Relaxed point defects in In2AlGaAs4 (I-4)

Each is one defect in a periodic cell, named by the atoms that it adds and removes. Nearby atoms may have rearranged, and its site needn't be the most stable one. Unless it was free, the lattice is the bulk crystal's, which may come from another functional.

Si in place of one Ga atom (Al6As24Ga5In12Si, charge -1), loosely relaxed in r2SCAN:
48
Lattice="2.9478 -8.8435 -5.8556 2.9478 8.8435 -5.8556 8.8435 -2.9478 5.8556" pbc="T T T"
In 5.903 0.009 -11.691
In 5.911 -2.943 -8.753
Ga 8.842 -0.02 -8.775
As 4.421 -4.57 -7.303
As 7.373 -1.322 -7.285
As 4.431 1.35 -7.325
In 8.93 -2.992 -5.909
Al 5.916 -5.869 -5.849
In 2.962 -2.931 -5.841
Al 5.89 0.028 -5.832
As 4.605 -7.363 -4.399
As 7.241 -4.394 -4.393
As 13.133 -4.418 -4.371
As 4.575 -1.471 -4.368
As 10.476 -1.468 -4.388
As 7.275 1.464 -4.403
As 4.576 4.423 -4.387
Si 5.066 2.142 -3.739
In 2.965 -5.899 -2.941
In 8.846 -5.881 -2.922
Ga 5.908 -2.945 -2.932
Ga 11.811 -2.934 -2.926
In 2.93 0.008 -2.901
In 8.872 -0.003 -2.904
In 8.798 5.827 -2.822
As 7.378 -7.517 -1.455
As 4.437 -4.27 -1.462
As 7.375 -1.616 -1.454
As 10.298 1.666 -1.466
As 7.261 4.151 -1.55
As 10.316 -10.167 -1.449
As 10.325 -4.251 -1.442
As 1.463 -1.643 -1.435
As 4.443 1.632 -1.438
Al 8.854 -8.839 0.011
In 5.937 -5.86 0.011
Al 2.977 -2.946 0.008
Al 8.848 -2.924 0.017
In 5.929 0.011 0.038
In 11.772 0.04 -0.018
Al 8.809 3.042 -0.039
As 10.179 -7.36 1.467
As 7.538 -4.387 1.488
As 4.306 -1.479 1.483
As 10.153 -1.439 1.474
As 7.545 1.515 1.472
Ga 8.845 -5.895 2.925
Ga 8.829 0.012 2.934

Si in place of one Ga atom (Al16As64Ga15In32Si, charge +1), relaxed in r2SCAN:
128
Lattice="0 -11.7913 -11.7113 -11.7913 0 -11.7113 11.7913 0 -11.7113" pbc="T T T"
Ga 2.944 -11.787 -32.194
As -1.464 -10.466 -30.747
Al -0.032 -11.783 -29.259
In -2.958 -8.872 -29.289
As -4.587 -10.309 -27.809
As 1.293 -10.266 -27.77
As -1.293 -7.417 -27.77
Si 0.001 -8.841 -26.343
As -7.383 -10.164 -24.881
As 4.426 -10.162 -24.883
As -1.439 -10.133 -24.926
As -4.427 -7.519 -24.884
As 1.438 -7.547 -24.927
As -1.488 -4.251 -24.888
In -5.902 -11.788 -23.431
Al 2.941 -8.872 -23.421
Al -8.846 -8.84 -23.413
Al -2.942 -8.807 -23.422
Al 8.846 -8.843 -23.412
In -0.034 -5.882 -23.43
Al 2.943 -2.944 -23.414
As -10.162 -10.326 -21.962
As -4.249 -10.324 -21.983
As 7.524 -10.321 -21.959
As -7.523 -7.362 -21.959
As -1.627 -7.357 -21.95
As 4.25 -7.36 -21.981
As -4.27 -4.426 -21.961
As 1.623 -4.436 -21.97
As -1.626 -1.46 -21.959
As 1.626 -10.323 -21.95
Ga -2.944 -11.785 -20.49
In -5.888 -8.84 -20.51
In -0.001 -8.84 -20.491
In 5.89 -8.843 -20.508
Ga -8.836 -5.89 -20.488
Ga -2.954 -5.885 -20.481
Ga 2.943 -5.898 -20.489
Ga 8.849 -5.899 -20.481
In -0.002 -2.94 -20.499
Ga -2.954 -0.003 -20.488
As -7.366 -10.467 -19.023
As -1.467 -10.469 -19.028
As 4.429 -10.467 -19.028
As -10.325 -7.217 -19.035
As -4.429 -7.215 -19.028
As 1.465 -7.213 -19.026
As 7.367 -7.217 -19.019
As -7.359 -4.573 -19.027
As -1.462 -4.573 -19.028
As 4.43 -4.577 -19.034
As -4.432 -1.318 -19.025
As 1.463 -1.301 -19.008
Al -5.892 -11.786 -17.558
Al 0 -11.785 -17.557
In -8.831 -8.813 -17.579
In -2.945 -8.839 -17.576
In 2.944 -8.844 -17.576
Al -5.889 -5.888 -17.561
Al -0.002 -5.896 -17.556
Al 5.891 -5.897 -17.557
In -2.953 -2.951 -17.582
In 2.945 -2.951 -17.579
Al -5.902 -0.003 -17.559
Al -11.759 -5.9 -17.548
As -4.57 -10.307 -16.107
As 1.319 -10.306 -16.104
As -7.202 -7.375 -16.099
As -1.319 -7.377 -16.104
As 4.571 -7.377 -16.107
As -10.473 -4.397 -16.104
As -4.573 -4.411 -16.101
As 1.323 -4.416 -16.107
As 7.219 -4.413 -16.111
As -7.217 -1.482 -16.101
As -1.317 -1.494 -16.103
As 4.57 -1.477 -16.111
In 2.945 -11.789 -14.65
In -8.838 -5.882 -14.68
In -2.953 -0.012 -14.677
In -2.946 -11.786 -14.646
Ga -5.879 -8.844 -14.629
Ga 0 -8.842 -14.629
Ga 5.88 -8.842 -14.629
In -2.944 -5.895 -14.649
In 2.946 -5.898 -14.646
In 8.829 -5.885 -14.62
Ga 0.003 -2.962 -14.63
Ga -5.896 -2.948 -14.629
Ga 5.894 -2.945 -14.627
In 2.961 -0.006 -14.618
As -1.483 -10.16 -13.172
As -4.409 -7.52 -13.17
As 1.482 -7.523 -13.172
As -7.383 -4.275 -13.167
As -1.482 -4.269 -13.17
As 4.411 -4.268 -13.174
As -10.31 -1.623 -13.172
As -4.409 -1.619 -13.167
As 1.487 -1.638 -13.175
As 7.377 -1.621 -13.175
In -0.002 -11.787 -11.723
In -5.89 -5.896 -11.719
In 0.002 -5.897 -11.722
In 5.887 -5.887 -11.712
Al 2.953 -2.952 -11.695
Al -2.944 -2.948 -11.701
Al 8.836 -2.937 -11.696
In 0.032 -0.007 -11.717
In 5.902 -0.003 -11.711
As -1.623 -1.455 -10.257
As -1.627 -7.359 -10.249
As -4.263 -4.43 -10.244
As 1.626 -4.432 -10.248
As -7.526 -1.465 -10.245
As 4.269 -1.465 -10.248
In 0.002 -8.842 -8.806
In 0.002 -2.952 -8.788
In -5.895 -2.947 -8.793
In 5.896 -2.945 -8.791
Ga 2.953 -0.006 -8.769
As -1.463 -4.591 -7.297
As -4.431 -1.315 -7.323
As 1.461 -1.318 -7.316
In -2.946 -2.941 -5.869
In 2.954 -2.939 -5.873
As -1.324 -1.475 -4.398
Ga -0.003 -2.929 -2.921
